Relaxed structures from a DFT study of a free-standing (001) film of 10 cation layers cut from rutile (P42/mnm) TiO2; 2×2 cell, with 2 NH3 taken up on each face per 84 Å² cell

They can include metastable forms, forms that only their symmetry keeps from distorting, and reference structures, such as a clean host or a free molecule. Many lattices were held, and may come from another functional. Learned potentials proposed many of the starting structures, and made any amorphous part.

A film (12 H, 4 N, 80 O and 40 Ti atoms), relaxed in r2SCAN+rVV10:
136
Lattice="9.1678 0 0 0 9.1678 0 0 0 32.3" pbc="T T F"
H 8.371 4.736 6.999
H 4.731 8.397 6.997
H 8.41 6.26 7.641
H 6.251 8.428 7.647
N 8.157 5.293 7.819
N 5.283 8.177 7.818
H 7.13 5.25 7.965
H 5.235 7.151 7.961
O 5.308 5.329 8.415
O 3.131 3.147 9.303
O 1.221 1.234 9.361
O 5.871 1.315 9.449
O 1.301 5.882 9.445
O 3.138 7.913 9.449
O 7.898 3.15 9.452
O 7.801 7.814 9.47
Ti 4.432 4.454 9.586
Ti 9.09 4.621 9.706
Ti 4.607 9.102 9.707
Ti 9.124 9.129 9.83
Ti 2.21 2.224 10.548
Ti 6.844 2.307 10.627
Ti 2.299 6.852 10.625
O 3.635 0.917 10.943
O 0.9 3.646 10.943
O 5.537 3.736 10.919
O 3.722 5.552 10.922
O 8.163 5.483 10.96
Ti 7.068 7.082 11.032
O 5.471 8.18 10.962
O 8.221 0.887 11.051
O 0.875 8.234 11.051
O 1.4 1.414 12.409
O 5.929 1.388 12.416
O 3.23 3.241 12.391
O 7.778 3.188 12.42
O 1.367 5.944 12.406
O 6.015 6.027 12.417
O 3.173 7.799 12.412
Ti 4.648 4.625 12.468
O 7.802 7.815 12.472
Ti 4.517 0.033 12.61
Ti 0.005 4.524 12.61
Ti 0.081 0.123 12.662
Ti 6.839 2.289 13.736
Ti 2.36 2.376 13.717
Ti 2.267 6.861 13.709
O 3.658 0.922 13.949
O 0.9 3.665 13.944
O 5.488 3.722 13.902
O 3.705 5.504 13.893
O 8.259 5.481 13.925
Ti 6.822 6.84 13.948
O 5.475 8.28 13.919
O 8.256 0.921 13.967
O 0.9 8.274 13.969
O 1.377 1.389 15.404
O 5.962 1.406 15.396
O 3.183 3.21 15.364
O 7.765 3.204 15.405
Ti 4.501 4.597 15.411
O 1.393 5.96 15.371
O 5.963 5.99 15.404
O 3.205 7.778 15.379
O 7.76 7.772 15.405
Ti 4.583 0 15.566
Ti 9.15 4.594 15.563
Ti 0.019 9.145 15.563
Ti 2.26 2.263 16.743
Ti 6.893 2.282 16.747
Ti 2.284 6.89 16.709
O 3.678 0.921 16.891
O 8.249 0.904 16.928
O 0.897 3.679 16.902
O 5.471 3.698 16.862
O 3.692 5.477 16.877
O 8.255 5.497 16.899
Ti 6.871 6.871 16.851
O 0.895 8.259 16.899
O 5.497 8.279 16.91
O 1.374 1.389 18.337
Ti 4.632 4.504 18.331
O 1.381 5.974 18.32
O 3.193 7.795 18.315
O 5.949 1.43 18.387
O 3.197 3.186 18.368
O 7.748 3.218 18.38
O 5.994 5.985 18.371
O 7.781 7.794 18.354
Ti 4.611 0.006 18.568
Ti 9.091 0.092 18.57
Ti 0.011 4.553 18.566
Ti 2.194 6.98 19.611
Ti 2.276 2.243 19.7
Ti 6.944 6.907 19.743
Ti 6.832 2.343 19.753
O 3.654 5.526 19.814
O 3.661 0.898 19.872
O 8.224 0.949 19.901
O 0.918 3.651 19.876
O 5.437 3.745 19.877
O 8.275 5.506 19.869
O 0.88 8.29 19.872
O 5.517 8.256 19.875
Ti 4.384 4.791 21.246
O 1.405 5.94 21.235
O 3.232 7.768 21.235
O 1.387 1.358 21.339
O 3.272 3.197 21.32
O 5.981 5.904 21.332
O 7.811 7.782 21.343
O 5.901 1.442 21.356
O 7.731 3.271 21.358
Ti 4.611 0.027 21.662
Ti 9.145 4.564 21.663
Ti 0.076 9.107 21.732
Ti 2.329 6.843 22.449
Ti 2.361 2.337 22.592
Ti 6.833 6.811 22.613
Ti 7.006 2.165 22.669
O 3.543 0.861 22.832
O 0.973 3.582 22.839
O 3.65 5.525 22.813
O 8.313 5.633 22.839
O 5.594 8.201 22.844
O 1.06 8.115 22.92
O 8.313 0.859 22.965
O 6.129 3.044 23.843
H 4.333 2.965 24.308
H 6.199 4.83 24.311
N 3.307 3.018 24.463
N 6.153 5.856 24.476
H 3.063 3.989 24.627
H 5.185 6.104 24.651
H 3.093 2.473 25.292
H 6.705 6.057 25.303

A film (12 H, 4 N, 80 O and 40 Ti atoms), relaxed in r2SCAN+rVV10:
136
Lattice="9.1678 0 0 0 9.1678 0 0 0 32.3" pbc="T T F"
H 0.591 8.708 6.984
H 3.435 4.33 7.187
H 4.048 5.864 7.286
N 3.676 5.086 7.819
H 0.525 7.253 7.787
N 0.807 8.234 7.853
H 1.819 8.24 7.994
H 1.835 5.234 8.228
O 0.864 5.291 8.439
O 5.832 1.249 9.409
O 7.77 3.152 9.388
O 1.274 1.317 9.483
O 3.332 3.104 9.521
O 5.89 5.878 9.504
O 3.235 7.835 9.496
O 7.735 7.897 9.467
Ti 4.446 4.663 9.58
Ti 9.045 4.398 9.698
Ti 0.017 9.098 9.733
Ti 4.562 9.124 9.856
Ti 6.767 2.224 10.626
Ti 2.276 2.266 10.673
Ti 6.886 6.845 10.658
O 8.323 5.529 10.927
O 8.219 0.902 10.994
O 5.481 3.645 10.952
O 0.946 3.702 10.964
O 3.566 5.483 10.954
Ti 2.51 7.073 11.048
O 0.895 8.167 10.97
O 3.652 0.863 11.085
O 5.478 8.229 11.079
O 1.355 1.36 12.445
O 5.991 1.418 12.444
O 3.198 3.172 12.439
O 7.807 3.242 12.442
O 5.966 5.935 12.427
O 1.428 6.022 12.438
O 7.775 7.776 12.438
Ti 4.634 4.467 12.504
O 3.227 7.8 12.504
Ti 9.085 0.025 12.623
Ti 0.021 4.622 12.6
Ti 4.683 0.104 12.7
Ti 6.858 6.848 13.748
Ti 2.249 2.274 13.761
Ti 6.955 2.374 13.79
O 0.912 3.703 13.934
O 5.478 3.671 13.945
O 3.688 5.468 13.919
O 8.287 5.502 13.946
Ti 2.215 6.811 13.938
O 3.687 0.914 13.999
O 8.242 0.907 13.97
O 0.889 8.265 13.958
O 5.506 8.271 13.993
O 1.379 1.392 15.409
O 5.975 1.394 15.441
O 3.184 3.208 15.407
O 7.772 3.191 15.414
Ti 4.515 4.642 15.432
O 1.404 5.966 15.425
O 5.97 5.967 15.395
O 3.197 7.76 15.417
O 7.787 7.774 15.421
Ti 4.589 0.005 15.603
Ti 9.142 4.559 15.585
Ti 0.03 9.124 15.571
Ti 6.856 2.24 16.803
Ti 2.311 2.298 16.759
Ti 2.321 6.913 16.84
Ti 6.871 6.864 16.754
O 3.674 0.901 16.93
O 8.266 0.908 16.941
O 0.893 3.671 16.923
O 5.484 3.69 16.893
O 3.695 5.479 16.913
O 8.264 5.479 16.913
O 0.914 8.262 16.92
O 5.494 8.26 16.94
O 1.372 1.38 18.366
O 5.964 1.421 18.405
O 3.197 3.175 18.379
O 7.752 3.211 18.418
Ti 4.667 4.507 18.359
O 1.387 5.978 18.351
O 5.998 5.966 18.386
O 3.192 7.78 18.362
O 7.794 7.793 18.359
Ti 4.625 0.002 18.603
Ti 9.081 0.09 18.581
Ti 0 4.546 18.583
Ti 2.265 2.233 19.71
Ti 6.948 6.897 19.708
Ti 2.17 6.968 19.687
Ti 6.855 2.345 19.802
O 3.656 5.513 19.842
O 3.673 0.892 19.896
O 8.223 0.941 19.926
O 0.925 3.653 19.895
O 5.438 3.726 19.904
O 8.287 5.502 19.891
O 5.524 8.249 19.901
O 0.883 8.283 19.898
O 3.277 3.189 21.347
Ti 4.388 4.782 21.271
O 1.418 5.939 21.274
O 5.983 5.89 21.343
O 3.234 7.758 21.267
O 1.387 1.346 21.358
O 5.911 1.438 21.391
O 7.734 3.259 21.382
O 7.825 7.781 21.363
Ti 4.619 0.023 21.687
Ti 9.154 4.555 21.685
Ti 0.077 9.092 21.764
Ti 2.346 6.841 22.499
Ti 2.365 2.324 22.609
Ti 6.842 6.805 22.608
Ti 7.016 2.154 22.708
O 3.657 5.519 22.849
O 3.546 0.85 22.858
O 0.973 3.571 22.859
O 8.318 5.62 22.854
O 5.595 8.192 22.861
O 8.323 0.85 23.001
O 1.067 8.105 22.956
O 6.144 3.031 23.884
H 4.334 2.953 24.335
H 6.214 4.841 24.335
N 3.308 3.018 24.478
N 6.177 5.868 24.491
H 3.074 3.995 24.62
H 5.215 6.125 24.682
H 3.08 2.493 25.316
H 6.746 6.071 25.306

A film (12 H, 4 N, 80 O and 40 Ti atoms), relaxed in r2SCAN+rVV10:
136
Lattice="9.1678 0 0 0 9.1678 0 0 0 32.3" pbc="T T F"
H 8.566 5.008 6.982
H 5.734 0.269 7.202
H 5.143 7.896 7.301
N 8.38 5.503 7.847
H 8.68 6.475 7.756
N 5.516 8.674 7.834
H 7.37 5.522 8.008
H 7.328 8.523 8.215
O 8.306 8.474 8.422
O 1.41 1.43 9.36
O 3.357 3.34 9.383
O 5.852 1.486 9.518
O 7.905 3.267 9.473
O 1.446 5.859 9.452
O 5.951 5.921 9.482
O 3.295 7.87 9.495
Ti 4.734 9.093 9.599
Ti 0.132 0.189 9.673
Ti 0.008 4.644 9.734
Ti 4.616 4.641 9.821
Ti 2.421 2.354 10.598
Ti 2.289 6.911 10.64
Ti 6.907 2.323 10.662
O 3.697 0.945 10.945
O 0.851 8.226 10.907
O 8.234 0.882 10.955
O 0.97 3.674 10.975
O 8.288 5.58 10.969
Ti 6.675 6.679 11.045
O 5.62 8.267 10.957
O 5.523 3.732 11.063
O 3.704 5.522 11.059
O 1.364 1.339 12.419
O 5.976 1.422 12.434
O 3.189 3.17 12.423
O 7.816 3.225 12.443
O 1.407 5.983 12.428
O 7.757 7.734 12.43
O 3.213 7.823 12.414
Ti 4.555 0.108 12.549
O 5.955 5.954 12.494
Ti 4.503 4.463 12.639
Ti 0.055 4.586 12.633
Ti 9.132 9.133 12.567
Ti 2.311 6.922 13.723
Ti 2.204 2.209 13.761
Ti 6.923 2.3 13.756
O 3.69 0.929 13.944
O 8.259 0.879 13.919
Ti 6.916 6.996 13.948
O 0.887 8.257 13.938
O 5.497 8.293 13.915
O 0.93 3.678 13.956
O 5.485 3.682 13.983
O 3.685 5.485 13.966
O 8.286 5.491 13.952
O 1.398 1.391 15.389
O 5.995 1.395 15.416
O 3.203 3.212 15.411
O 7.796 3.19 15.413
O 1.403 5.973 15.399
O 5.979 5.996 15.413
O 3.214 7.787 15.383
O 7.78 7.784 15.43
Ti 4.548 4.615 15.49
Ti 4.603 0.007 15.552
Ti 9.163 4.613 15.57
Ti 0.057 9.158 15.551
Ti 2.3 6.882 16.724
Ti 2.344 2.331 16.769
Ti 6.91 2.269 16.76
O 3.691 0.913 16.893
O 8.282 0.904 16.923
O 0.906 3.673 16.917
O 5.501 3.699 16.906
O 3.708 5.489 16.922
O 8.265 5.494 16.915
Ti 6.832 6.825 16.858
O 0.914 8.273 16.897
O 5.507 8.276 16.916
O 1.394 5.979 18.33
O 3.205 7.798 18.334
O 1.39 1.381 18.358
O 5.973 1.422 18.394
O 3.211 3.177 18.374
O 7.77 3.211 18.4
Ti 4.654 4.495 18.392
O 6.007 5.982 18.394
O 7.798 7.792 18.363
Ti 9.112 0.08 18.559
Ti 0.032 4.544 18.573
Ti 4.629 9.164 18.569
Ti 2.206 6.981 19.627
Ti 2.268 2.206 19.723
Ti 6.869 2.319 19.763
O 3.668 5.517 19.841
Ti 6.987 6.923 19.755
O 3.685 0.901 19.882
O 8.243 0.939 19.908
O 0.943 3.655 19.888
O 5.451 3.737 19.905
O 8.292 5.502 19.883
O 0.893 8.286 19.882
O 5.531 8.253 19.883
O 3.246 7.767 21.248
O 1.404 1.358 21.347
O 3.292 3.195 21.348
Ti 4.397 4.789 21.282
O 1.421 5.942 21.253
O 5.923 1.437 21.37
O 7.752 3.266 21.368
O 5.994 5.898 21.353
O 7.826 7.781 21.357
Ti 4.627 0.026 21.668
Ti 9.16 4.564 21.672
Ti 0.087 9.107 21.741
Ti 2.342 6.849 22.465
Ti 2.38 2.34 22.613
Ti 6.843 6.805 22.629
Ti 7.021 2.169 22.68
O 3.556 0.857 22.842
O 0.986 3.576 22.85
O 3.661 5.53 22.84
O 8.329 5.632 22.85
O 1.071 8.12 22.932
O 5.61 8.2 22.854
O 8.329 0.862 22.975
O 6.136 3.054 23.847
H 4.352 2.969 24.323
H 6.212 4.828 24.327
N 3.325 3.016 24.482
N 6.169 5.855 24.494
H 3.078 3.986 24.653
H 5.202 6.105 24.674
H 3.116 2.466 25.308
H 6.726 6.054 25.318

A film (12 H, 4 N, 80 O and 40 Ti atoms), relaxed in r2SCAN+rVV10:
136
Lattice="9.1678 0 0 0 9.1678 0 0 0 32.3" pbc="T T F"
H 5.493 9.085 7.006
H 4.468 3.353 7.22
H 5.964 4.058 7.33
H 4.959 7.563 7.395
N 5.42 8.396 7.745
N 5.183 3.683 7.857
H 6.373 8.136 8.033
H 5.681 2.122 8.713
O 1.274 1.256 9.388
O 5.894 1.392 9.37
O 7.887 3.254 9.444
O 1.312 5.846 9.381
O 3.23 7.817 9.441
O 7.866 7.849 9.35
O 3.165 3.253 9.499
O 5.913 5.926 9.467
Ti 4.663 4.454 9.618
Ti 4.587 9.042 9.702
Ti 0.057 4.55 9.81
Ti 0.028 9.107 9.811
Ti 2.283 2.21 10.635
Ti 2.321 6.764 10.634
Ti 6.907 6.846 10.629
Ti 7.013 2.379 10.77
O 3.673 0.881 10.931
O 3.663 5.464 10.924
O 5.548 8.267 10.948
O 8.238 0.879 11.004
O 0.911 3.624 11.041
O 5.529 3.628 10.958
O 8.281 5.494 10.993
O 0.919 8.187 11.02
O 1.378 1.345 12.422
O 5.967 1.38 12.416
O 3.199 3.172 12.408
O 7.771 3.18 12.394
O 1.394 5.939 12.416
O 5.962 5.962 12.369
O 3.217 7.764 12.395
O 7.785 7.769 12.414
Ti 4.563 0.024 12.605
Ti 4.535 4.588 12.553
Ti 0.02 4.599 12.665
Ti 9.153 9.151 12.664
Ti 2.28 2.277 13.737
Ti 2.313 6.89 13.726
Ti 6.842 6.868 13.712
Ti 6.816 2.271 13.781
O 3.675 0.893 13.936
O 5.478 3.681 13.904
O 3.677 5.472 13.921
O 5.479 8.262 13.917
O 8.257 0.901 13.955
O 0.892 3.654 13.958
O 8.246 5.472 13.951
O 0.907 8.241 13.963
O 1.391 1.37 15.401
O 5.969 1.387 15.386
O 3.192 3.179 15.386
O 7.762 3.187 15.396
O 1.384 5.946 15.38
O 5.958 5.959 15.367
O 3.199 7.756 15.373
O 7.776 7.771 15.378
Ti 4.576 4.565 15.519
Ti 9.16 4.573 15.585
Ti 0.013 9.145 15.578
Ti 4.582 9.142 15.563
Ti 2.297 2.278 16.746
Ti 6.894 2.285 16.748
Ti 2.285 6.837 16.711
Ti 6.874 6.857 16.702
O 3.68 0.888 16.903
O 8.263 0.896 16.918
O 0.891 3.655 16.915
O 5.472 3.663 16.903
O 3.676 5.461 16.885
O 8.253 5.472 16.909
O 0.91 8.246 16.908
O 5.49 8.253 16.894
O 1.389 5.942 18.336
O 5.959 5.953 18.33
O 3.203 7.758 18.33
O 7.784 7.774 18.324
O 1.382 1.375 18.367
O 5.965 1.373 18.354
O 3.177 3.177 18.38
O 7.762 3.174 18.372
Ti 4.584 4.516 18.498
Ti 9.138 0.011 18.56
Ti 9.162 4.538 18.576
Ti 4.576 9.15 18.559
Ti 2.261 6.891 19.625
Ti 6.879 6.857 19.621
Ti 2.265 2.235 19.727
Ti 6.826 2.26 19.692
O 3.686 0.903 19.879
O 8.262 0.916 19.894
O 0.898 3.662 19.916
O 5.477 3.667 19.871
O 3.678 5.471 19.897
O 8.256 5.481 19.869
O 5.51 8.244 19.866
O 0.92 8.257 19.874
O 3.236 7.778 21.244
O 3.226 3.232 21.33
O 7.756 3.25 21.337
O 5.977 5.939 21.283
O 1.364 5.98 21.295
O 7.841 7.783 21.263
O 1.393 1.361 21.36
O 5.978 1.375 21.358
Ti 4.474 4.715 21.514
Ti 0.093 0.024 21.65
Ti 0.008 4.611 21.656
Ti 4.651 9.15 21.655
Ti 2.306 6.926 22.478
Ti 6.918 6.895 22.474
Ti 6.988 2.291 22.59
Ti 2.405 2.364 22.672
O 3.596 0.863 22.779
O 8.202 0.926 22.846
O 0.924 3.603 22.807
O 3.606 5.59 22.846
O 5.467 3.584 22.921
O 8.18 5.57 22.938
O 5.608 8.147 22.9
O 1.015 8.181 22.906
H 4.74 3.381 23.581
H 7.898 4.086 24.253
N 3.162 2.884 24.435
N 7.656 3.127 24.538
H 8.504 2.675 24.863
H 2.789 3.667 24.959
H 3.496 2.172 25.075
H 6.984 3.182 25.294

A film (12 H, 4 N, 80 O and 40 Ti atoms), relaxed in r2SCAN+rVV10:
136
Lattice="9.1678 0 0 0 9.1678 0 0 0 32.1" pbc="T T F"
H 4.509 1.151 6.991
H 9.057 8.284 7.161
H 2.973 0.655 7.389
O 0.586 8.664 7.704
N 3.872 0.961 7.757
H 3.79 2.792 8.115
O 3.842 3.761 8.345
H 1.072 6.603 8.359
H 2.074 5.321 8.49
N 1.328 5.827 8.975
O 7.849 3.277 9.304
O 6.014 5.963 9.251
O 6.028 1.258 9.368
O 3.314 7.832 9.418
O 7.812 7.981 9.39
Ti 0.176 9.164 9.444
Ti 4.473 0.221 9.455
O 1.354 1.476 9.466
Ti 4.796 4.682 9.582
Ti 9.077 4.552 9.707
Ti 6.864 7.036 10.519
Ti 6.933 2.231 10.55
Ti 2.439 6.955 10.652
O 3.629 5.405 10.799
O 0.946 8.211 10.797
O 5.463 8.295 10.846
O 8.322 0.933 10.864
O 3.687 1.048 10.862
O 5.493 3.618 10.863
O 0.971 3.754 10.904
O 8.266 5.562 10.893
Ti 2.101 2.141 10.958
O 6.022 1.382 12.303
O 7.821 3.226 12.322
O 5.916 5.944 12.308
O 1.401 5.986 12.349
O 3.214 7.769 12.273
O 7.743 7.774 12.295
O 1.365 1.36 12.377
O 3.154 3.185 12.366
Ti 9.017 9.123 12.379
Ti 4.72 9.158 12.407
Ti 4.544 4.523 12.464
Ti 0.042 4.62 12.554
Ti 6.912 2.359 13.646
Ti 6.8 6.778 13.639
Ti 2.3 6.882 13.671
O 3.698 0.89 13.803
O 8.27 0.884 13.81
O 5.473 3.662 13.811
O 3.679 5.474 13.832
O 0.896 8.274 13.791
O 5.495 8.264 13.818
Ti 2.402 2.288 13.868
O 0.911 3.689 13.868
O 8.262 5.509 13.851
O 1.409 1.387 15.307
O 5.977 1.391 15.28
O 3.202 3.182 15.319
O 7.777 3.197 15.281
O 1.393 5.99 15.297
O 5.97 5.973 15.264
O 3.193 7.786 15.287
O 7.785 7.784 15.272
Ti 0.044 9.12 15.281
Ti 4.577 0.005 15.401
Ti 4.558 4.629 15.431
Ti 0.038 4.58 15.464
Ti 6.847 2.287 16.626
Ti 6.899 6.923 16.623
Ti 2.307 6.888 16.677
O 3.685 0.903 16.79
O 8.285 0.911 16.752
Ti 2.254 2.254 16.791
O 0.914 3.682 16.806
O 5.486 3.685 16.795
O 3.679 5.483 16.785
O 8.26 5.488 16.804
O 0.901 8.278 16.772
O 5.477 8.263 16.776
Ti 9.134 0.084 18.206
O 5.988 1.381 18.24
O 5.958 5.967 18.22
O 7.764 7.79 18.207
O 1.4 1.406 18.276
O 3.198 3.187 18.269
O 7.795 3.185 18.257
O 1.402 5.971 18.254
O 3.193 7.768 18.267
Ti 4.676 4.513 18.423
Ti 9.097 4.627 18.442
Ti 4.553 9.158 18.399
Ti 6.813 6.911 19.537
Ti 6.917 2.247 19.591
Ti 2.344 6.742 19.633
O 8.28 0.861 19.709
Ti 2.31 2.435 19.727
O 0.938 8.242 19.694
O 5.481 8.277 19.727
O 3.687 0.918 19.804
O 5.517 3.63 19.755
O 0.91 3.721 19.775
O 3.694 5.456 19.771
O 8.235 5.534 19.76
Ti 0.158 8.982 21.11
O 1.264 1.397 21.22
O 3.169 3.179 21.231
O 7.858 3.2 21.215
O 1.367 6.021 21.203
O 5.909 5.988 21.177
O 7.714 7.848 21.168
O 6.053 1.343 21.261
O 3.251 7.836 21.273
Ti 4.505 0.149 21.427
Ti 0.076 4.646 21.526
Ti 4.436 4.591 21.546
Ti 6.925 6.795 22.373
Ti 6.781 2.508 22.479
Ti 2.29 7.048 22.603
O 0.81 8.234 22.604
O 3.646 1.046 22.661
Ti 2.07 2.177 22.655
O 1.055 3.734 22.718
O 3.496 5.526 22.681
O 5.508 3.736 22.807
O 8.19 5.56 22.772
N 5.64 8.205 23.105
H 6.135 8.955 23.595
O 7.679 1.544 23.731
H 4.861 7.94 23.714
H 8.643 1.481 23.96
N 1.331 1.55 24.333
O 2.774 7.452 24.353
H 1.628 0.641 24.684
H 3.16 6.752 24.888
H 1.118 2.168 25.109

A film (12 H, 4 N, 80 O and 40 Ti atoms), relaxed in r2SCAN+rVV10:
136
Lattice="9.1678 0 0 0 9.1678 0 0 0 32.2" pbc="T T F"
H 0.4 5.379 7.023
H 8.359 4.267 7.111
N 8.884 4.956 7.639
H 0.622 7.457 7.747
O 0.948 8.347 7.935
H 2.842 8.408 8.062
H 6.609 5.599 8.396
O 3.767 8.402 8.383
H 5.356 6.638 8.496
N 5.837 5.891 9.004
O 5.942 1.426 9.325
O 1.255 1.436 9.414
O 3.263 3.269 9.357
O 7.804 7.936 9.44
O 7.912 3.252 9.456
Ti 0.032 4.667 9.528
O 1.473 5.926 9.512
Ti 0.221 9.076 9.476
Ti 4.675 0.19 9.638
Ti 4.535 4.498 9.747
Ti 2.236 2.345 10.616
Ti 6.998 2.279 10.593
Ti 6.978 7.002 10.666
O 8.211 5.537 10.836
O 3.611 0.896 10.906
O 8.282 0.888 10.897
O 0.94 3.706 10.946
O 5.53 3.681 10.95
O 3.741 5.557 10.946
O 5.398 8.197 10.854
O 1.024 8.276 10.893
Ti 2.126 6.682 10.993
O 7.766 7.792 12.304
Ti 9.145 0.136 12.409
O 5.94 1.333 12.37
O 1.383 1.417 12.356
O 3.222 3.222 12.372
O 7.755 3.164 12.356
O 1.348 5.947 12.42
O 5.974 5.967 12.382
O 3.168 7.732 12.417
Ti 9.093 4.464 12.497
Ti 4.544 9.102 12.522
Ti 4.63 4.606 12.587
Ti 6.784 2.222 13.702
Ti 2.349 2.322 13.703
Ti 6.892 6.858 13.694
O 0.88 8.271 13.845
O 3.661 0.88 13.865
O 8.266 0.902 13.857
O 0.878 3.672 13.868
O 5.493 3.669 13.902
O 3.673 5.483 13.909
O 8.263 5.477 13.856
Ti 2.307 6.945 13.906
O 5.469 8.25 13.874
O 1.386 1.381 15.331
O 5.972 1.383 15.329
O 3.185 3.188 15.332
O 7.769 3.19 15.341
O 5.965 5.965 15.32
O 7.775 7.778 15.309
Ti 0.043 9.133 15.344
O 1.381 5.985 15.361
O 3.168 7.778 15.365
Ti 4.59 0.015 15.483
Ti 0.004 4.582 15.453
Ti 4.534 4.604 15.499
Ti 2.241 2.285 16.714
Ti 6.894 2.328 16.691
Ti 6.877 6.875 16.661
O 3.675 0.902 16.837
O 8.266 0.898 16.804
O 0.897 3.685 16.828
O 3.662 5.483 16.849
O 8.256 5.481 16.835
Ti 2.269 6.848 16.834
O 0.886 8.269 16.82
O 5.463 8.259 16.834
O 5.474 3.667 16.855
Ti 9.152 0.095 18.265
O 1.386 1.402 18.301
O 5.971 1.369 18.305
O 3.192 3.192 18.304
O 7.775 3.166 18.301
O 1.393 5.972 18.325
O 5.951 5.954 18.258
O 3.17 7.764 18.321
O 7.757 7.784 18.257
Ti 4.557 0.003 18.452
Ti 4.668 4.495 18.477
Ti 9.097 4.606 18.472
Ti 6.818 6.915 19.567
Ti 6.896 2.212 19.658
Ti 2.301 2.412 19.711
Ti 2.371 6.762 19.739
O 8.27 0.856 19.768
O 5.507 3.621 19.815
O 0.883 3.699 19.805
O 3.687 5.459 19.818
O 8.218 5.508 19.793
O 0.923 8.24 19.754
O 5.456 8.258 19.774
O 3.664 0.906 19.856
O 1.331 5.997 21.225
O 5.895 5.968 21.216
O 7.697 7.839 21.214
Ti 0.145 8.969 21.176
O 6.035 1.316 21.315
O 1.25 1.388 21.266
O 3.155 3.181 21.254
O 7.827 3.175 21.271
O 3.208 7.818 21.332
Ti 4.461 0.121 21.491
Ti 0.025 4.626 21.546
Ti 4.429 4.562 21.583
Ti 6.896 6.779 22.411
Ti 6.755 2.479 22.538
O 3.639 1.058 22.712
Ti 2.05 2.2 22.669
O 1.023 3.734 22.742
O 3.513 5.539 22.723
Ti 2.225 6.953 22.668
O 0.791 8.209 22.673
O 8.167 5.547 22.804
O 5.489 3.714 22.853
N 5.594 8.172 23.156
H 6.072 8.916 23.671
O 7.666 1.538 23.799
H 4.821 7.877 23.76
H 8.6 1.543 24.101
O 1.314 1.477 24.213
H 1.612 0.574 24.383
N 2.568 7.246 24.548
H 3.098 6.558 25.071
H 1.913 7.695 25.177
